Relaxed structures: In0.125Al0.3125Ga0.5625As/ZnSe on Ge(110)

Each layer is strained to the substrate's lattice, and an alloy is one quasirandom cell.

A superlattice of the two layers (Al10As32Ga18In4Se32Zn32), relaxed in r2SCAN:
128
Lattice="7.9903 0 0 0 11.3 0 0 0 32.2245" pbc="T T T"
As 6.004 10.01 0.886
As 2.089 4.124 1.006
As 5.899 4.167 1.032
As 1.99 9.926 1.038
Ga 3.984 0.017 1.095
Al 0.015 0.057 1.063
In 0.017 5.627 1.067
Ga 3.973 5.609 1.105
In 5.979 8.596 3.047
As 0 1.478 3.067
As 4 1.461 3.086
Al 2.013 2.873 3.093
Al 5.983 2.882 3.097
As 3.911 7.052 3.069
Ga 2.024 8.585 3.087
As 0.099 7.134 3.15
Ga 0.022 0.094 5.112
Ga 3.985 0.095 5.117
As 1.997 4.277 5.115
As 6 4.3 5.107
Al 0.017 5.711 5.112
Ga 3.984 5.699 5.113
As 2.017 9.969 5.11
As 5.987 10.043 5.185
As 0.001 7.205 7.037
As 0.014 1.496 7.124
As 3.992 1.476 7.118
Ga 2.016 2.875 7.115
Al 5.985 2.883 7.114
As 3.997 7.122 7.122
Ga 2.018 8.57 7.122
Ga 5.976 8.573 7.116
Al 0.023 0.094 9.134
Ga 3.985 0.086 9.141
Ga 3.981 5.69 9.128
As 6.001 10.026 9.07
As 2.087 4.185 9.157
As 5.903 4.206 9.162
In 0.012 5.711 9.152
As 2.002 9.948 9.16
As 4.003 1.435 11.204
As 0.002 1.468 11.173
Al 2.019 2.854 11.208
Al 5.981 2.866 11.204
As 3.912 7.039 11.166
Ga 2.028 8.571 11.203
In 5.976 8.584 11.222
As 0.101 7.126 11.308
Ga 0.023 0.114 13.23
As 1.998 4.269 13.224
As 6 4.3 13.203
Ga 3.982 5.697 13.206
As 2.011 9.977 13.219
Ga 3.985 0.112 13.263
Al 0.019 5.704 13.262
As 5.995 10.054 13.352
Ga 1.997 8.47 15.144
Ga 2.001 2.822 15.186
Al 5.996 2.864 15.187
As 3.997 7.088 15.216
Ga 5.998 8.474 15.192
As 4.004 1.476 15.274
As 7.989 1.467 15.254
As 0.002 7.087 15.264
Zn 0.001 -0.001 17.168
Zn 3.996 0.001 17.177
Se 1.998 4.207 17.25
Se 5.995 4.202 17.234
Zn 0.009 5.665 17.201
Zn 3.989 5.666 17.166
Se 2.001 9.84 17.223
Se 5.992 9.841 17.263
Se 0.001 1.339 19.235
Se 3.991 1.34 19.24
Zn 5.991 2.744 19.233
Zn 1.996 2.752 19.234
Se 3.994 6.99 19.237
Zn 1.998 8.404 19.226
Zn 5.989 8.4 19.246
Se 7.989 6.997 19.256
Se 1.994 4.171 21.227
Se 5.989 4.17 21.222
Zn 3.991 5.584 21.236
Zn 7.988 5.582 21.242
Se 1.995 9.822 21.221
Se 5.988 9.827 21.229
Zn 3.99 11.236 21.238
Zn 7.988 11.237 21.236
Se 3.989 1.348 23.232
Se 7.986 1.347 23.235
Zn 1.993 2.759 23.223
Zn 5.987 2.759 23.223
Se 3.99 6.995 23.235
Se 7.985 7 23.229
Zn 1.993 8.411 23.222
Zn 5.986 8.41 23.22
Se 1.991 4.171 25.219
Se 5.987 4.17 25.224
Zn 3.988 5.583 25.235
Zn 7.984 5.581 25.217
Se 1.993 9.821 25.224
Se 5.985 9.827 25.21
Zn 3.987 11.239 25.23
Zn 7.985 11.236 25.234
Se 3.987 1.36 27.222
Se 7.986 1.352 27.235
Zn 1.99 2.769 27.222
Zn 5.987 2.767 27.23
Se 3.989 6.987 27.242
Se 7.984 6.996 27.202
Zn 1.994 8.405 27.221
Zn 5.983 8.402 27.191
Se 1.991 4.177 29.218
Se 5.988 4.166 29.236
Zn 7.982 5.584 29.196
Se 2 9.818 29.213
Se 5.981 9.823 29.166
Zn 3.989 11.222 29.196
Zn 7.986 11.217 29.217
Zn 3.992 5.583 29.254
Se 7.989 7.11 31.111
Se 3.986 1.331 31.199
Se 0.006 1.372 31.22
Zn 2.022 2.798 31.241
Zn 5.965 8.508 31.232
Zn 5.963 2.801 31.279
Se 3.99 7.012 31.265
Zn 2.019 8.515 31.299
